Relaxed structures from a DFT study of one K atom on free-standing pristine monolayer 1T-ZrS2

They can include metastable forms and reference structures, such as a clean host or a free molecule. Learned potentials proposed many of the starting structures, and made any amorphous part.

A slab (KS32Zr16, net moment 1 μB), relaxed in r2SCAN+rVV10:
49
Lattice="14.7135 0 0 -7.3568 12.7423 0 0 0 17" pbc="T T F"
S 0.941 2.664 5.942
S 4.603 9.002 5.943
S 6.445 12.213 5.924
S 4.62 2.667 6.001
S 8.26 2.666 5.989
S 11.935 2.67 5.962
S -0.919 5.839 5.98
S 2.771 5.835 5.997
S 6.441 5.82 5.995
S 10.105 5.836 6.002
S -2.761 9.027 5.976
S 0.922 9.028 5.986
S 8.28 9.004 5.963
S -4.579 12.224 5.951
S -0.918 12.227 5.999
S 2.738 12.227 5.952
Zr -0.92 1.617 7.325
Zr -6.422 11.138 7.329
Zr 4.576 11.141 7.317
Zr 2.778 1.607 7.399
Zr 10.085 1.609 7.404
Zr -2.763 4.786 7.423
Zr 0.92 4.787 7.424
Zr 6.433 7.934 7.403
Zr -4.594 7.961 7.429
Zr -0.924 7.965 7.417
Zr 2.752 7.96 7.422
Zr 0.908 11.146 7.422
Zr -2.755 11.151 7.423
Zr 6.435 1.593 7.465
Zr 4.593 4.777 7.456
Zr 8.276 4.78 7.465
S 0.905 0.526 8.828
S 11.966 0.52 8.837
S -0.924 3.685 8.845
S -4.63 10.105 8.848
S 2.782 10.104 8.841
S 6.432 10.104 8.833
S 4.576 0.527 8.89
S 8.29 0.525 8.877
S 2.745 3.705 8.881
S 6.43 3.717 8.902
S 10.126 3.703 8.884
S -2.761 6.901 8.87
S 0.919 6.902 8.879
S 4.597 6.917 8.875
S 8.266 6.919 8.892
S -0.921 10.089 8.874
K 6.438 12.213 11.076

A slab (KS32Zr16, net moment 1 μB), relaxed in r2SCAN+rVV10:
49
Lattice="14.7135 0 0 -7.3568 12.7423 0 0 0 17" pbc="T T F"
S 0.95 2.674 5.886
S 11.916 2.679 5.91
S 6.438 12.167 5.912
S 4.616 2.678 5.982
S 8.256 2.676 5.97
S -0.927 5.841 5.961
S 2.786 5.845 5.984
S 6.435 5.84 6.022
S 10.086 5.845 5.99
S -2.772 9.019 5.966
S 0.925 9.021 5.977
S 4.606 9.001 5.971
S 8.265 9 5.989
S -4.603 12.206 5.96
S -0.922 12.22 5.978
S 2.753 12.209 5.963
Zr -0.921 1.595 7.205
Zr 2.78 1.598 7.367
Zr 6.437 1.593 7.434
Zr 10.087 1.599 7.378
Zr 0.934 4.801 7.371
Zr 11.935 4.796 7.382
Zr -4.6 7.966 7.44
Zr -0.923 7.971 7.406
Zr 2.757 7.968 7.433
Zr -2.756 11.15 7.404
Zr 0.914 11.147 7.403
Zr 4.588 11.127 7.382
Zr 8.279 11.125 7.383
Zr 4.601 4.781 7.459
Zr 8.268 4.784 7.463
Zr 6.433 7.955 7.463
S 0.885 0.556 8.799
S 11.991 0.555 8.812
S -0.919 3.676 8.799
S 4.575 0.535 8.865
S 8.294 0.531 8.856
S 2.728 3.7 8.851
S 6.432 3.708 8.898
S 10.143 3.701 8.859
S -2.75 6.886 8.859
S 0.911 6.884 8.866
S 4.587 6.906 8.899
S 8.282 6.908 8.916
S -4.608 10.106 8.858
S -0.92 10.09 8.853
S 2.764 10.105 8.856
S 6.436 10.122 8.86
K -0.914 1.595 11.114

A slab (KS32Zr16, net moment 1 μB), relaxed in r2SCAN+rVV10:
49
Lattice="14.7135 0 0 -7.3568 12.7423 0 0 0 17" pbc="T T F"
S 4.583 2.685 5.941
S 8.244 9.023 5.941
S -4.628 12.229 5.925
S 0.859 2.692 5.961
S 8.26 2.688 6.002
S 11.901 2.686 5.989
S 10.079 5.839 6.001
S -0.968 5.855 6.004
S 2.719 5.86 5.987
S 6.413 5.854 5.998
S -2.796 9.028 5.961
S 0.88 9.049 5.976
S 4.561 9.051 5.987
S -0.94 12.242 5.96
S 2.723 12.246 6.003
S 6.374 12.245 5.96
Zr 2.719 1.638 7.318
Zr -2.78 11.162 7.339
Zr 8.217 11.161 7.317
Zr 6.423 1.629 7.402
Zr 13.727 1.631 7.406
Zr 0.879 4.81 7.431
Zr 4.561 4.808 7.422
Zr -0.955 7.982 7.425
Zr 2.719 7.987 7.419
Zr 6.392 7.981 7.422
Zr 10.076 7.958 7.402
Zr 0.886 11.171 7.426
Zr 4.55 11.169 7.431
Zr 10.074 1.614 7.464
Zr 8.235 4.802 7.463
Zr 11.916 4.803 7.464
S 0.894 0.545 8.837
S 4.542 0.551 8.832
S 2.719 3.707 8.845
S -4.643 10.126 8.833
S 6.425 10.127 8.844
S 8.217 0.552 8.893
S 11.931 0.55 8.882
S -0.949 3.727 8.883
S 6.383 3.729 8.879
S 10.073 3.741 8.904
S -2.807 6.943 8.893
S 0.879 6.925 8.874
S 4.559 6.925 8.881
S 8.238 6.942 8.878
S -0.987 10.126 8.851
S 2.718 10.111 8.875
K -4.639 12.235 11.075
